Relaxed point defects in AgCuInGaTe4 (I-4)

Each is one defect in a periodic cell, named by the atoms that it adds and removes. Nearby atoms may have rearranged, and its site needn't be the most stable one. Unless it was free, the lattice is the bulk crystal's, which may come from another functional.

Te in place of one In atom (Ag6Cu6Ga6In5Te25, charge +1), relaxed in r2SCAN:
48
Lattice="3.1458 -9.4375 -6.1638 3.1458 9.4375 -6.1638 9.4375 -3.1458 6.1638" pbc="T T T"
Cu 6.228 -3.109 -9.286
Cu 6.28 3.132 -9.239
Te 4.853 -1.628 -7.702
Te 11.176 -1.606 -7.71
Te 7.706 1.619 -7.707
Te 4.891 4.665 -7.701
Te 7.574 -4.519 -7.648
Ag 9.453 -3.127 -6.155
Ga 6.327 -0.038 -6.191
Ag 3.162 3.129 -6.175
Ga 6.249 -6.281 -6.142
Te 4.591 1.295 -4.665
Te 8.027 4.993 -4.69
Te 7.908 -7.682 -4.635
Te 4.633 -4.878 -4.608
Te 10.966 -4.9 -4.639
Te 7.911 -1.429 -4.601
Te 14.214 -1.418 -4.624
Te 10.987 1.405 -4.633
Te 4.671 7.721 -4.612
In 6.304 -9.424 -3.085
Cu 9.446 -6.296 -3.103
In 6.281 -3.173 -3.082
In 12.591 -3.156 -3.11
Cu 9.521 -0.054 -3.115
Cu 3.098 -0.049 -3.076
In 12.585 3.131 -3.069
Te 6.293 3.151 -3.047
Te 10.849 -7.821 -1.566
Te 8.036 -4.778 -1.566
Te 4.564 -1.531 -1.558
Te 1.738 1.533 -1.557
Te 10.879 -1.553 -1.538
Te 8.148 1.358 -1.499
Te 10.855 4.758 -1.547
Ga 9.461 -9.44 -0.007
Ag 6.313 -6.308 -0.018
Ag 12.556 -6.305 -0.011
Ga 9.42 -3.152 -0.007
Ga 3.125 -3.114 -0.012
Ag 6.26 0.002 -0.001
Ga 9.461 3.136 0.003
Te 11.039 -4.575 1.532
Te 7.818 -1.719 1.533
Te 11.074 1.709 1.531
Cu 6.324 -3.107 3.096
In 9.441 0.002 3.083
Ag 9.441 -3.141 6.149

Ag in place of one Te atom (Ag7Cu6Ga6In6Te23, charge +1), relaxed in r2SCAN:
48
Lattice="3.1458 -9.4375 -6.1638 3.1458 9.4375 -6.1638 9.4375 -3.1458 6.1638" pbc="T T T"
Cu 6.264 -3.124 -9.245
In 9.292 0.163 -9.073
Te 11.127 -1.631 -7.779
Ag 7.527 1.853 -7.771
Te 7.694 -4.678 -7.715
Te 4.901 -1.619 -7.675
Te 4.844 4.62 -7.655
Ga 6.365 0.106 -6.261
Ga 6.352 -6.373 -6.204
Ag 9.439 -3.131 -6.176
Ga 12.583 -0.069 -6.221
Ga 6.289 6.297 -6.154
Ag 3.19 9.373 -6.173
Ag 3.175 -3.23 -6.135
Te 7.896 -1.386 -4.667
Te 10.944 1.323 -4.658
Te 7.868 4.791 -4.657
Te 7.906 -7.79 -4.615
Te 4.738 -4.962 -4.608
Te 10.937 -4.899 -4.636
Te 14.193 -1.499 -4.634
Te 4.656 1.383 -4.649
Te 4.707 7.715 -4.551
Cu 2.913 -6.079 -3.292
Cu 9.438 -6.358 -3.136
In 12.56 -3.217 -3.054
In 6.29 -3.121 -3.12
Cu 3.122 -0.045 -3.116
Cu 9.418 -0.041 -3.094
In 6.237 3.096 -3.067
In 12.547 3.091 -3.114
Cu 9.408 6.21 -3.117
Te 10.856 -7.854 -1.563
Te 8.016 -4.804 -1.632
Te 10.816 -1.576 -1.556
Te 4.539 -1.547 -1.568
Te 1.736 1.493 -1.587
Te 8.012 1.5 -1.561
Te 10.843 4.738 -1.555
Ag 6.39 -6.255 0.037
Ga 9.407 -3.203 -0.015
Ag 6.305 -0.057 -0.035
Ag 12.502 -0.052 0.036
Ga 9.415 3.123 -0.006
Te 11.041 -4.624 1.518
Te 7.797 -1.789 1.539
Te 11.042 1.734 1.549
In 9.43 -0.034 3.047

Ag in place of one Te atom (Ag7Cu6Ga6In6Te23, charge -1), relaxed in r2SCAN:
48
Lattice="3.1458 -9.4375 -6.1638 3.1458 9.4375 -6.1638 9.4375 -3.1458 6.1638" pbc="T T T"
Cu 6.255 -3.068 -9.248
Te 11.118 -1.571 -7.858
Te 7.709 -4.609 -7.728
Ag 7.564 1.964 -7.728
Te 4.945 -1.549 -7.622
Te 4.885 4.566 -7.647
Ga 12.594 -0.116 -6.26
Ga 6.41 -6.32 -6.209
Ag 3.213 -3.183 -6.18
Ag 9.473 -3.057 -6.182
Ga 6.331 0.433 -6.203
Ag 3.108 3.073 -6.083
Ga 6.267 6.272 -6.108
Ag 3.186 9.279 -6.104
Te 8.081 -7.729 -4.783
Te 10.973 -4.84 -4.651
Te 7.833 -1.361 -4.688
Te 10.976 1.266 -4.654
Te 4.784 -4.909 -4.629
Te 14.216 -1.492 -4.633
Te 7.871 4.75 -4.638
Te 4.798 7.721 -4.504
Te 4.505 1.358 -4.431
Cu 2.961 -6.057 -3.343
Cu 9.482 -6.325 -3.148
In 6.338 -3.095 -3.102
Cu 9.422 -0.126 -3.116
In 12.561 3.024 -3.083
Cu 9.393 6.211 -3.093
In 6.188 -8.951 -2.951
In 12.622 -3.22 -3.025
Cu 2.991 -0.075 -2.955
In 6.198 3.077 -3.044
Te 10.864 -7.834 -1.553
Te 8.058 -4.805 -1.609
Te 8.076 1.502 -1.607
Te 10.861 4.714 -1.564
Te 4.528 -1.595 -1.532
Te 10.851 -1.584 -1.529
Te 1.663 1.534 -1.465
Ag 6.397 -0.12 -0.106
Ga 9.452 -3.219 0.015
Ga 9.417 3.128 -0.005
Ag 6.456 -6.265 0.081
Te 11.05 -4.66 1.576
Te 7.833 -1.808 1.561
Te 11.057 1.76 1.558
In 9.449 -0.012 3.065

Ag in place of one Ga atom (Ag7Cu6Ga5In6Te24, charge -2), relaxed in r2SCAN:
48
Lattice="3.1458 -9.4375 -6.1638 3.1458 9.4375 -6.1638 9.4375 -3.1458 6.1638" pbc="T T T"
Cu 6.238 -3.178 -9.301
Te 4.849 -1.676 -7.788
Te 7.742 1.686 -7.779
Te 7.682 -4.621 -7.702
Te 11.146 -1.611 -7.749
Te 4.902 4.67 -7.72
Ga 6.286 -6.243 -6.16
Ag 6.293 -0.003 -6.161
Ga 12.556 -0.031 -6.163
Ag 9.426 3.132 -6.174
Ag 15.687 -3.163 -6.108
Ag 9.43 -3.115 -6.145
Ag 3.212 3.137 -6.134
Te 7.933 -7.705 -4.682
Te 10.938 -4.896 -4.657
Te 4.695 -4.801 -4.635
Te 14.171 -1.397 -4.586
Te 10.955 1.393 -4.602
Te 7.885 4.844 -4.597
Te 4.687 7.691 -4.603
Te 7.992 -1.438 -4.54
Te 4.61 1.427 -4.526
In 6.264 -9.351 -3.083
Cu 3.198 -6.251 -3.131
Cu 9.42 -6.299 -3.103
In 12.599 -3.236 -3.075
In 6.393 -3.125 -3.086
In 6.196 3.121 -3.07
In 12.588 3.129 -3.082
Cu 9.422 6.275 -3.092
Cu 9.51 -0.069 -3.033
Cu 3.091 0.042 -3.023
Te 10.813 -7.84 -1.552
Te 4.56 -1.547 -1.562
Te 8.048 1.526 -1.595
Te 8.059 -4.794 -1.504
Te 10.934 -1.56 -1.504
Te 1.674 1.548 -1.48
Te 10.845 4.749 -1.541
Ag 12.566 -6.276 -0.074
Ag 6.324 -0.016 -0.058
Ga 9.479 -3.155 0.003
Ga 3.161 -3.142 0.01
Ga 9.404 3.124 -0.007
Te 7.824 -1.754 1.54
Te 11.031 1.693 1.496
Te 11.076 -4.567 1.576
In 9.426 0 3.082

Ag in place of one Ga atom (Ag7Cu6Ga5In6Te24, charge -1, atomic moments summing to 0.8 μB), relaxed in r2SCAN:
48
Lattice="3.1458 -9.4375 -6.1638 3.1458 9.4375 -6.1638 9.4375 -3.1458 6.1638" pbc="T T T"
Cu 6.238 -3.176 -9.295
Te 4.833 -1.681 -7.787
Te 7.75 1.686 -7.775
Te 7.683 -4.624 -7.706
Te 11.138 -1.613 -7.748
Te 4.9 4.658 -7.712
Ga 6.291 -6.253 -6.167
Ag 6.295 -0.005 -6.178
Ga 12.559 -0.026 -6.18
Ag 9.438 3.132 -6.175
Ga 6.301 6.288 -6.15
Ag 15.689 -3.16 -6.102
Ag 9.421 -3.106 -6.145
Ag 3.211 3.128 -6.127
Te 7.937 -7.702 -4.68
Te 10.932 -4.892 -4.66
Te 4.692 -4.81 -4.641
Te 14.178 -1.387 -4.59
Te 10.961 1.394 -4.607
Te 7.894 4.842 -4.6
Te 4.683 7.691 -4.601
Te 7.978 -1.419 -4.525
Te 4.619 1.402 -4.519
In 6.267 -9.354 -3.099
Cu 9.427 -6.299 -3.103
Cu 3.201 -6.247 -3.127
In 12.602 -3.225 -3.101
In 6.366 -3.129 -3.077
In 6.217 3.125 -3.074
In 12.588 3.13 -3.081
Cu 9.418 6.275 -3.089
Cu 9.509 -0.057 -3.034
Cu 3.096 0.041 -3.012
Te 10.823 -7.832 -1.554
Te 8.047 1.52 -1.583
Te 8.057 -4.792 -1.518
Te 10.932 -1.559 -1.51
Te 4.553 -1.545 -1.55
Te 1.673 1.542 -1.484
Te 10.85 4.76 -1.541
Ag 12.56 -6.273 -0.056
Ga 9.469 -3.158 0
Ag 6.322 -0.018 -0.047
Ga 9.415 3.132 -0.021
Te 7.817 -1.759 1.541
Te 11.036 1.694 1.507
Te 11.074 -4.563 1.578
In 9.42 -0.009 3.08

Ag in place of one In atom (Ag7Cu6Ga6In5Te24, charge -2), relaxed in r2SCAN:
48
Lattice="3.1458 -9.4375 -6.1638 3.1458 9.4375 -6.1638 9.4375 -3.1458 6.1638" pbc="T T T"
Cu 6.334 -3.172 -9.221
In 9.422 0.012 -9.247
Cu 6.268 3.141 -9.217
Te 7.741 -4.712 -7.746
Te 4.898 -1.632 -7.731
Te 11.17 -1.625 -7.719
Te 7.688 1.604 -7.683
Te 4.88 4.694 -7.685
Ga 6.317 -6.2 -6.199
Ag 9.383 -3.157 -6.187
Ag 3.155 -3.144 -6.179
Ag 3.162 3.092 -6.158
Ga 6.199 0.027 -6.112
Te 10.983 -4.896 -4.661
Te 7.895 -7.707 -4.642
Te 4.651 -4.881 -4.589
Te 7.899 -1.402 -4.624
Te 14.195 -1.426 -4.61
Te 4.689 1.438 -4.581
Te 10.956 1.401 -4.623
Te 7.892 4.855 -4.582
Te 4.691 7.693 -4.623
Cu 9.445 -6.296 -3.124
In 12.576 -3.192 -3.078
In 6.28 -3.12 -3.085
Cu 3.14 0.016 -3.129
Cu 9.425 0 -3.059
Ag 6.304 3.13 -3.091
In 12.574 3.136 -3.071
Te 10.861 -7.832 -1.569
Te 8.033 -4.768 -1.577
Te 4.552 -1.497 -1.558
Te 10.854 -1.548 -1.568
Te 8.017 1.539 -1.593
Te 1.746 1.536 -1.537
Te 10.837 4.746 -1.542
Ga 9.433 -9.44 -0.006
Ag 6.272 -6.245 0.006
Ga 3.242 -3.164 0.041
Ga 9.432 -3.148 -0.011
Ag 6.343 0.018 -0.031
Ga 9.422 3.041 -0.042
Te 11.04 -4.57 1.542
Te 11.099 1.734 1.546
Te 7.831 -1.74 1.555
Cu 6.278 -3.161 3.054
In 9.482 -0.006 3.055
Ag 9.444 -3.161 6.147

Ag in place of one In atom (Ag7Cu6Ga6In5Te24, charge -1, atomic moments summing to 0.8 μB), relaxed in r2SCAN:
48
Lattice="3.1458 -9.4375 -6.1638 3.1458 9.4375 -6.1638 9.4375 -3.1458 6.1638" pbc="T T T"
Cu 6.334 -3.176 -9.225
Cu 6.278 3.142 -9.218
Te 7.75 -4.705 -7.73
Te 4.888 -1.651 -7.731
Te 11.166 -1.633 -7.715
Te 7.698 1.613 -7.684
Te 4.876 4.685 -7.693
Ga 6.314 -6.22 -6.196
Ag 3.145 -3.144 -6.164
Ag 9.389 -3.148 -6.169
Ga 6.208 0.026 -6.144
Ag 3.177 3.093 -6.145
Te 10.974 -4.899 -4.651
Te 7.901 -7.711 -4.637
Te 4.652 -4.886 -4.598
Te 7.887 -1.397 -4.622
Te 14.205 -1.42 -4.612
Te 4.698 1.421 -4.575
Te 10.954 1.404 -4.624
Te 7.886 4.862 -4.578
Te 4.694 7.682 -4.622
In 6.278 -9.428 -3.084
Cu 9.442 -6.301 -3.116
In 12.58 -3.181 -3.096
In 6.274 -3.13 -3.087
Cu 3.145 0.015 -3.122
Cu 9.418 0.003 -3.066
Ag 6.297 3.14 -3.106
In 12.578 3.14 -3.084
Cu 9.423 6.275 -3.108
Te 10.86 -7.828 -1.563
Te 8.028 -4.771 -1.577
Te 4.557 -1.493 -1.555
Te 10.858 -1.528 -1.558
Te 7.998 1.539 -1.589
Te 1.744 1.529 -1.541
Te 10.847 4.756 -1.543
Ga 9.424 3.064 -0.051
Ga 9.435 -9.444 -0.013
Ag 6.275 -6.238 0.014
Ga 3.234 -3.169 0.014
Ga 9.428 -3.146 -0.021
Ag 0.014 -0.015 -0.005
Ag 6.35 0.012 -0.014
Te 11.042 -4.558 1.541
Te 11.094 1.728 1.541
Te 7.828 -1.746 1.558
In 9.472 -0.007 3.059

Cu in place of one Te atom (Ag6Cu7Ga6In6Te23, charge -3), loosely relaxed in r2SCAN:
48
Lattice="3.1458 -9.4375 -6.1638 3.1458 9.4375 -6.1638 9.4375 -3.1458 6.1638" pbc="T T T"
Cu 6.289 -3.072 -9.308
In 8.913 0.784 -8.951
Te 10.942 -1.354 -7.933
Te 7.768 -4.628 -7.791
Te 4.964 -1.534 -7.693
Cu 7.186 2.06 -7.523
Te 5.468 4.022 -7.505
Ga 6.439 -6.287 -6.251
Ag 9.512 -3.03 -6.251
Ga 12.475 -0.051 -6.286
Ga 6.462 0.329 -6.18
Ag 3.242 3.035 -6.069
Ga 6.381 6.084 -6.055
Ag 3.226 9.251 -6.095
Te 4.778 -4.794 -4.814
Te 10.85 1.349 -4.764
Te 7.908 -7.722 -4.652
Te 14.187 -1.448 -4.726
Te 10.954 -4.823 -4.636
Te 7.867 -1.446 -4.625
Te 4.863 7.669 -4.551
Te 8.074 4.735 -4.539
Te 4.582 1.255 -4.389
Cu 3.331 -6.336 -3.488
Cu 9.439 -6.284 -3.156
In 12.64 -3.159 -3.068
In 6.305 -3.142 -3.085
Cu 9.438 -0.066 -3.132
In 6.287 3.059 -3.1
Cu 2.97 -0.152 -2.971
Cu 9.316 6.392 -3.026
In 12.618 2.76 -2.765
Te 10.85 -7.812 -1.59
Te 8.039 -4.782 -1.559
Te 4.515 -1.645 -1.491
Te 10.895 -1.511 -1.549
Te 1.686 1.544 -1.491
Te 8.068 1.499 -1.53
Te 10.78 4.876 -1.535
Ag 6.243 -6.448 -0.223
Ag 12.54 -6.163 -0.085
Ga 9.494 -3.171 0.026
Ag 6.291 -0.054 -0.018
Ga 9.446 3.232 -0.032
Te 11.097 1.759 1.482
Te 10.925 -4.686 1.615
Te 7.833 -1.756 1.572
In 9.472 0.028 3.044

Cu in place of one Ga atom (Ag6Cu7Ga5In6Te24, charge -2), relaxed in r2SCAN:
48
Lattice="3.1458 -9.4375 -6.1638 3.1458 9.4375 -6.1638 9.4375 -3.1458 6.1638" pbc="T T T"
Ag 6.276 -0.004 -12.298
Cu 6.242 -3.132 -9.237
In 9.378 0.09 -9.196
Te 7.7 -4.646 -7.705
Te 4.947 -1.579 -7.668
Te 11.151 -1.611 -7.735
Te 7.641 1.576 -7.657
Te 4.891 4.666 -7.707
Ga 6.286 -6.254 -6.158
Ag 3.185 -3.12 -6.233
Cu 6.285 -0.001 -6.155
Ga 12.573 -0.028 -6.157
Ag 9.395 3.116 -6.208
Ag 9.412 -3.1 -6.115
Ag 3.184 3.111 -6.116
Te 7.874 -1.354 -4.662
Te 4.704 1.349 -4.657
Te 7.912 -7.712 -4.648
Te 10.961 -4.878 -4.633
Te 4.683 -4.845 -4.605
Te 14.19 -1.407 -4.583
Te 10.957 1.401 -4.615
Te 7.885 4.844 -4.6
Te 4.684 7.7 -4.594
Cu 3.204 -6.305 -3.067
Cu 9.428 -6.295 -3.099
In 6.387 -3.099 -3.129
Cu 9.452 -0.081 -3.106
Cu 3.146 0.047 -3.096
In 6.186 3.087 -3.113
In 12.592 3.13 -3.083
Cu 9.419 6.278 -3.091
In 12.637 -3.237 -3.027
Te 4.559 -1.546 -1.573
Te 8.042 1.521 -1.6
Te 10.839 -7.826 -1.542
Te 8.032 -4.781 -1.529
Te 10.892 -1.547 -1.541
Te 1.717 1.535 -1.524
Te 10.848 4.752 -1.543
Ga 9.464 -3.155 -0.011
Ga 3.157 -3.137 0.011
Ag 6.307 -0.005 -0.048
Ga 9.406 3.125 -0.006
Te 7.822 -1.748 1.54
Te 11.049 1.725 1.529
Te 11.073 -4.566 1.556
In 9.436 0.002 3.082

Cu in place of one Ga atom (Ag6Cu7Ga5In6Te24, charge -1, atomic moments summing to 0.8 μB), relaxed in r2SCAN:
48
Lattice="3.1458 -9.4375 -6.1638 3.1458 9.4375 -6.1638 9.4375 -3.1458 6.1638" pbc="T T T"
Ag 6.282 -0.001 -12.291
Cu 6.24 -3.134 -9.234
Te 7.698 -4.646 -7.708
Te 4.927 -1.584 -7.67
Te 11.144 -1.611 -7.734
Te 7.662 1.579 -7.66
Te 4.892 4.653 -7.701
Ga 6.29 -6.264 -6.164
Ag 3.179 -3.122 -6.217
Cu 6.289 0.002 -6.177
Ga 12.575 -0.023 -6.17
Ag 9.41 3.121 -6.206
Ga 6.296 6.295 -6.151
Ag 9.408 -3.093 -6.123
Ag 3.185 3.102 -6.119
Te 7.918 -7.709 -4.646
Te 4.68 -4.854 -4.611
Te 10.951 -4.878 -4.635
Te 14.197 -1.399 -4.587
Te 7.863 -1.336 -4.645
Te 4.715 1.324 -4.642
Te 10.957 1.401 -4.618
Te 7.893 4.846 -4.604
Te 4.679 7.697 -4.592
In 6.241 -9.356 -3.056
Cu 3.209 -6.301 -3.065
Cu 9.434 -6.296 -3.095
In 12.635 -3.226 -3.055
In 6.357 -3.103 -3.12
Cu 9.448 -0.067 -3.1
Cu 3.151 0.044 -3.083
In 6.211 3.095 -3.112
In 12.589 3.131 -3.084
Cu 9.416 6.277 -3.088
Te 4.552 -1.542 -1.559
Te 8.039 1.517 -1.584
Te 10.844 -7.821 -1.542
Te 8.03 -4.777 -1.543
Te 10.89 -1.548 -1.543
Te 1.716 1.531 -1.527
Te 10.853 4.763 -1.541
Ga 9.453 -3.155 -0.01
Ag 6.304 -0.008 -0.036
Ga 9.417 3.132 -0.017
Te 7.813 -1.75 1.543
Te 11.054 1.721 1.535
Te 11.072 -4.565 1.557
In 9.429 -0.005 3.079

Cu in place of one In atom (Ag6Cu7Ga6In5Te24, charge -2), relaxed in r2SCAN:
48
Lattice="3.1458 -9.4375 -6.1638 3.1458 9.4375 -6.1638 9.4375 -3.1458 6.1638" pbc="T T T"
Cu 6.357 -3.199 -9.21
Cu 6.288 3.146 -9.232
Te 7.832 -4.817 -7.861
Te 4.919 -1.619 -7.714
Te 11.169 -1.63 -7.728
Te 7.704 1.613 -7.683
Te 4.882 4.677 -7.689
Ga 6.356 -6.207 -6.241
Ag 9.359 -3.194 -6.241
Ag 3.16 -3.137 -6.178
Ga 12.569 -0.004 -6.168
Ga 6.216 0.058 -6.082
Ag 3.196 3.077 -6.1
Ag 9.386 3.216 -6.109
Ga 6.381 6.228 -6.091
Te 10.967 -4.886 -4.656
Te 7.901 -7.714 -4.648
Te 4.687 -4.885 -4.619
Te 7.915 -1.424 -4.64
Te 14.196 -1.424 -4.611
Te 10.959 1.411 -4.615
Te 4.685 7.691 -4.627
Te 4.807 1.528 -4.475
Te 7.778 4.748 -4.474
In 6.276 -9.428 -3.088
Cu 9.43 -6.293 -3.114
In 12.573 -3.185 -3.071
In 6.287 -3.123 -3.082
Cu 3.194 0.049 -3.125
Cu 9.39 0.027 -3.052
Cu 6.302 3.126 -3.079
Cu 9.388 6.235 -3.135
Te 7.916 1.637 -1.698
Te 10.855 -7.827 -1.562
Te 8.019 -4.772 -1.549
Te 4.548 -1.53 -1.534
Te 10.855 -1.517 -1.549
Te 1.743 1.533 -1.546
Te 10.833 4.748 -1.549
Ag 6.357 0.044 -0.077
Ga 9.379 3.044 -0.073
Ga 9.434 -3.137 -0.006
Te 11.07 -4.54 1.549
Te 7.796 -1.743 1.538
Te 11.064 1.742 1.538
In 9.447 -6.289 3.093
In 9.459 -0.015 3.054
Ag 9.44 -3.16 6.143

Cu in place of one In atom (Ag6Cu7Ga6In5Te24, charge -1, atomic moments summing to 0.8 μB), relaxed in r2SCAN:
48
Lattice="3.1458 -9.4375 -6.1638 3.1458 9.4375 -6.1638 9.4375 -3.1458 6.1638" pbc="T T T"
Cu 6.354 -3.198 -9.216
Te 7.84 -4.812 -7.846
Te 4.912 -1.632 -7.716
Te 11.166 -1.636 -7.72
Te 7.714 1.624 -7.685
Te 4.878 4.668 -7.698
Ga 6.353 -6.23 -6.236
Ag 9.365 -3.188 -6.223
Ag 3.156 -3.135 -6.166
Ga 12.571 -0.005 -6.173
Ga 6.227 0.057 -6.115
Ag 3.204 3.084 -6.089
Ag 9.391 3.222 -6.1
Ga 6.374 6.228 -6.125
Te 7.909 -7.72 -4.644
Te 4.689 -4.888 -4.628
Te 10.958 -4.889 -4.642
Te 7.909 -1.417 -4.639
Te 14.204 -1.418 -4.611
Te 10.954 1.414 -4.611
Te 4.69 7.678 -4.625
Te 4.808 1.506 -4.475
Te 7.775 4.764 -4.473
In 6.28 -9.431 -3.089
Cu 3.154 -6.29 -3.072
Cu 9.427 -6.301 -3.106
In 12.576 -3.173 -3.084
In 6.286 -3.133 -3.086
Cu 3.194 0.049 -3.118
Cu 9.383 0.028 -3.057
Cu 6.293 3.136 -3.105
Cu 9.39 6.237 -3.13
Te 7.891 1.64 -1.694
Te 10.856 -7.824 -1.553
Te 8.017 -4.777 -1.548
Te 4.555 -1.526 -1.539
Te 10.857 -1.498 -1.538
Te 1.739 1.524 -1.546
Te 10.841 4.756 -1.548
Ag 6.363 0.034 -0.063
Ga 9.377 3.067 -0.08
Ga 9.434 -3.137 -0.013
Ag 0.008 -0.017 -0.008
Te 11.071 -4.534 1.549
Te 7.793 -1.749 1.541
Te 11.057 1.737 1.536
In 9.45 -6.285 3.081
In 9.448 -0.017 3.058

Ga in place of one Te atom (Ag6Cu6Ga7In6Te23, charge -3), relaxed in r2SCAN:
48
Lattice="3.1458 -9.4375 -6.1638 3.1458 9.4375 -6.1638 9.4375 -3.1458 6.1638" pbc="T T T"
Cu 6.269 -3.121 -9.269
In 9.088 0.293 -8.831
Te 11.118 -1.63 -7.862
Te 7.689 -4.682 -7.717
Te 4.91 -1.592 -7.686
Ga 7.539 2.109 -7.712
Te 4.838 4.67 -7.739
Ga 6.534 0.298 -6.383
Ag 9.423 2.949 -6.295
Ag 9.479 -3.122 -6.196
Ga 12.535 -0.167 -6.208
Ga 6.33 -6.334 -6.146
Ag 3.199 3.092 -6.113
Ga 6.263 6.215 -6.111
Ag 3.201 9.308 -6.102
Te 4.66 -4.855 -4.699
Te 7.877 -1.434 -4.659
Te 10.959 1.361 -4.655
Te 7.855 -7.784 -4.601
Te 10.97 -4.886 -4.611
Te 14.275 -1.421 -4.624
Te 4.657 1.32 -4.572
Te 7.945 4.74 -4.645
Te 4.775 7.672 -4.545
Cu 9.404 -6.334 -3.147
Cu 3.105 -6.205 -3.149
In 6.317 -3.174 -3.123
In 12.666 -3.174 -3.09
Cu 3.096 -0.065 -3.057
Cu 9.432 -0.073 -3.128
In 6.231 3.096 -3.103
In 12.496 3.115 -3.05
Cu 9.398 6.231 -3.146
Te 10.798 -7.889 -1.582
Te 10.899 -1.531 -1.572
Te 8.024 1.49 -1.57
Te 8.03 -4.82 -1.546
Te 4.545 -1.611 -1.542
Te 1.704 1.495 -1.529
Te 10.793 4.783 -1.504
Ag 12.53 -6.29 -0.126
Ga 9.475 -3.18 -0.054
Ag 6.257 -0.023 -0.013
Ga 9.409 3.115 0.003
Te 11.028 -4.621 1.545
Te 7.823 -1.793 1.509
Te 11.047 1.704 1.545
In 9.419 -0.041 3.07

Ga in place of one Te atom (Ag6Cu6Ga7In6Te23, charge -2, atomic moments summing to 0.5 μB), relaxed in r2SCAN:
48
Lattice="3.1458 -9.4375 -6.1638 3.1458 9.4375 -6.1638 9.4375 -3.1458 6.1638" pbc="T T T"
Cu 6.262 -3.155 -9.271
In 9.121 0.222 -8.913
Te 11.151 -1.633 -7.801
Te 7.695 -4.69 -7.719
Te 4.903 -1.616 -7.695
Ga 7.604 2.04 -7.669
Te 4.828 4.665 -7.729
Ga 6.474 0.248 -6.375
Ga 6.348 -6.345 -6.152
Ag 9.464 -3.129 -6.189
Ga 12.566 -0.123 -6.199
Ag 3.18 3.078 -6.125
Ga 6.247 6.254 -6.134
Ag 3.16 9.347 -6.115
Te 4.698 -4.867 -4.675
Te 7.872 -1.424 -4.674
Te 10.922 1.364 -4.695
Te 7.871 -7.799 -4.61
Te 10.963 -4.906 -4.634
Te 14.259 -1.418 -4.58
Te 4.637 1.31 -4.584
Te 7.884 4.806 -4.614
Te 4.726 7.671 -4.565
Cu 9.419 -6.356 -3.149
Cu 3.147 -6.175 -3.115
In 12.635 -3.206 -3.09
In 6.32 -3.148 -3.116
Cu 9.432 -0.074 -3.137
In 6.212 3.076 -3.105
In 12.508 3.096 -3.104
Cu 9.421 6.244 -3.112
Cu 3.089 -0.053 -3.05
Te 10.822 -7.873 -1.563
Te 8.061 -4.795 -1.581
Te 10.886 -1.548 -1.579
Te 8.021 1.482 -1.594
Te 4.542 -1.598 -1.546
Te 1.701 1.501 -1.52
Te 10.824 4.742 -1.535
Ag 6.28 -6.297 -0.084
Ag 12.563 -6.306 -0.069
Ga 9.463 -3.168 -0.037
Ag 6.275 -0.026 -0.024
Ga 9.407 3.098 -0.018
Te 11.032 -4.614 1.546
Te 7.817 -1.788 1.517
Te 11.039 1.692 1.533
In 9.423 -0.042 3.074

Ga in place of one Ag atom (Ag5Cu6Ga7In6Te24, charge +2), relaxed in r2SCAN:
48
Lattice="3.1458 -9.4375 -6.1638 3.1458 9.4375 -6.1638 9.4375 -3.1458 6.1638" pbc="T T T"
Cu 6.272 -3.121 -9.277
Cu 6.311 3.092 -9.254
Te 7.653 -4.693 -7.739
Te 4.9 -1.638 -7.688
Te 11.133 -1.64 -7.747
Te 4.894 4.635 -7.721
Te 7.682 1.632 -7.643
Ag 3.156 -3.162 -6.173
Ag 9.385 -3.153 -6.196
Ag 3.157 3.128 -6.167
Ga 6.279 -6.264 -6.097
Ga 6.266 -0.011 -6.109
Ag 9.447 3.159 -6.132
Te 14.238 -1.49 -4.655
Te 4.63 7.764 -4.667
Te 7.929 -7.708 -4.64
Te 4.649 -4.875 -4.591
Te 10.928 -4.868 -4.627
Te 7.917 -1.417 -4.61
Te 4.639 1.411 -4.573
Te 10.996 1.383 -4.608
Te 7.897 4.907 -4.586
Cu 9.415 -6.284 -3.092
In 6.309 -3.149 -3.076
Cu 3.1 -0.024 -3.06
Cu 9.45 -0.017 -3.092
In 6.284 3.137 -3.072
In 6.289 -9.345 -3.042
In 12.557 -3.232 -3.025
Te 10.841 -7.796 -1.558
Te 4.58 -1.5 -1.56
Te 10.876 -1.523 -1.561
Te 8.094 1.565 -1.572
Te 8.022 -4.776 -1.54
Te 1.66 1.482 -1.507
Te 10.917 4.796 -1.505
Ga 9.412 -9.436 -0.079
Ga 3.192 -3.152 -0.073
Ga 9.45 -3.149 -0.03
Ag 6.335 0.035 -0.048
Ga 12.576 6.289 -0.004
Ga 9.428 3.128 0.087
Te 11.079 -4.55 1.513
Te 7.809 -1.746 1.499
Te 11.072 1.697 1.565
In 9.525 -6.316 3.03
In 9.352 0.004 3.042
Cu 6.328 -3.126 3.085

Ga in place of one Cu atom (Ag6Cu5Ga7In6Te24, charge +2), relaxed in r2SCAN:
48
Lattice="3.1458 -9.4375 -6.1638 3.1458 9.4375 -6.1638 9.4375 -3.1458 6.1638" pbc="T T T"
Cu 6.297 -3.177 -9.247
Te 7.696 -4.675 -7.692
Te 4.898 -1.647 -7.714
Te 11.182 -1.627 -7.696
Te 7.75 1.582 -7.677
Te 4.833 4.702 -7.673
Ga 6.323 -6.368 -6.21
Ag 9.431 -3.148 -6.175
Ga 6.207 -0.023 -6.109
Te 4.713 -4.83 -4.658
Te 14.157 -1.478 -4.657
Te 7.945 -7.695 -4.624
Te 10.969 -4.872 -4.643
Te 7.903 -1.414 -4.639
Te 4.648 1.428 -4.589
Te 10.933 1.4 -4.625
Te 7.936 4.866 -4.576
Te 4.679 7.665 -4.611
In 6.361 -9.483 -3.162
Ga 3.14 -6.295 -3.096
Cu 9.456 -6.271 -3.104
Cu 3.126 -0.002 -3.089
Cu 9.408 -0.01 -3.096
In 12.518 -3.213 -2.992
In 6.335 -3.09 -2.996
In 6.293 3.139 -3.046
Te 10.864 -7.802 -1.582
Te 8.049 -4.771 -1.555
Te 10.823 -1.514 -1.551
Te 1.716 1.513 -1.566
Te 4.55 -1.494 -1.539
Te 8.041 1.521 -1.549
Te 10.855 4.769 -1.525
Ga 9.411 -9.358 -0.052
Ag 12.539 -6.265 -0.027
Ag 6.315 -6.242 0.007
Ga 3.236 -3.125 0.047
Ga 9.422 -3.131 0.01
Ag 0.053 -0.038 -0.013
Ag 6.317 0.004 -0.009
Ag 12.549 -0.041 0.009
Ga 9.444 3.132 0.003
Te 11.058 -4.548 1.537
Te 7.806 -1.734 1.55
Te 11.072 1.731 1.538
In 9.377 -6.24 3.009
Cu 6.311 -3.142 3.099
In 9.441 -0.003 3.051
